Relaxed structures: P63/mmc WSe2(0001) on R-3m Sb2Te2Se(0001)

7 cells of WSe2(0001) on 4 of Sb2Te2Se(0001), with [1-540] along [1-210]; the film is strained by −3.8% and −3.8% in the plane and +2.4% along its normal. The learned potential PET-MAD placed the film on the substrate, for up to three pairs of terminations. DFT then relaxed up to 6 Å on each side of the interface, with the rest of the substrate held and the rest of the film rigid, and the same atoms of each slab alone.

The strained slab of P63/mmc WSe2(0001) alone (56 Se and 28 W atoms), relaxed in r2SCAN+rVV10:
84
Lattice="8.3982 0 0 -4.1991 7.273 0 0 0 38.4" pbc="T T F"
Se 0.358 0.791 7.384
Se 3.357 1.83 7.384
Se 6.357 2.869 7.384
Se 0.958 3.908 7.384
Se 3.957 4.947 7.384
Se -1.442 5.986 7.384
Se 1.558 7.025 7.384
W 2.156 0.445 9.096
W 5.156 1.484 9.096
W -0.243 2.523 9.096
W 2.756 3.562 9.096
W -2.643 4.601 9.096
W 0.357 5.64 9.095
W 3.356 6.679 9.095
Se 0.358 0.791 10.808
Se 3.358 1.83 10.809
Se 6.357 2.869 10.808
Se 0.958 3.908 10.808
Se 3.957 4.947 10.808
Se -1.441 5.986 10.808
Se 1.558 7.024 10.808
Se 2.151 0.447 14.136
Se 5.151 1.486 14.136
Se -0.248 2.525 14.136
Se 2.751 3.564 14.136
Se -2.647 4.603 14.136
Se 0.352 5.642 14.136
Se 3.351 6.681 14.136
W 0.351 0.794 15.849
W 3.351 1.833 15.849
W 6.35 2.872 15.849
W 0.951 3.911 15.849
W 3.95 4.95 15.849
W -1.449 5.989 15.849
W 1.551 7.028 15.849
Se 2.152 0.448 17.561
Se 5.151 1.487 17.561
Se -0.248 2.526 17.561
Se 2.751 3.565 17.561
Se -2.647 4.604 17.561
Se 0.352 5.643 17.561
Se 3.351 6.682 17.561
Se 0.348 0.792 20.835
Se 3.347 1.831 20.835
Se 6.347 2.87 20.835
Se 0.948 3.909 20.835
Se 3.947 4.948 20.835
Se -1.452 5.987 20.835
Se 1.548 7.026 20.835
W 2.148 0.446 22.547
W 5.147 1.485 22.547
W -0.251 2.524 22.547
W 2.748 3.563 22.547
W -2.651 4.602 22.547
W 0.349 5.641 22.547
W 3.348 6.68 22.547
Se 0.349 0.792 24.259
Se 3.349 1.831 24.259
Se 6.348 2.87 24.259
Se 0.949 3.909 24.259
Se 3.949 4.948 24.259
Se -1.45 5.987 24.259
Se 1.549 7.026 24.259
Se 2.157 0.435 27.61
Se 5.157 1.474 27.61
Se -0.242 2.513 27.61
Se 2.757 3.552 27.61
Se -2.642 4.591 27.61
Se 0.358 5.63 27.61
Se 3.357 6.669 27.61
W 0.357 0.783 29.321
W 3.357 1.822 29.321
W 6.356 2.861 29.321
W 0.957 3.9 29.321
W 3.957 4.939 29.321
W -1.442 5.978 29.321
W 1.557 7.017 29.321
Se 2.161 0.437 31.038
Se 5.16 1.476 31.038
Se -0.239 2.515 31.038
Se 2.761 3.554 31.038
Se -2.638 4.593 31.038
Se 0.361 5.632 31.038
Se 3.361 6.671 31.038
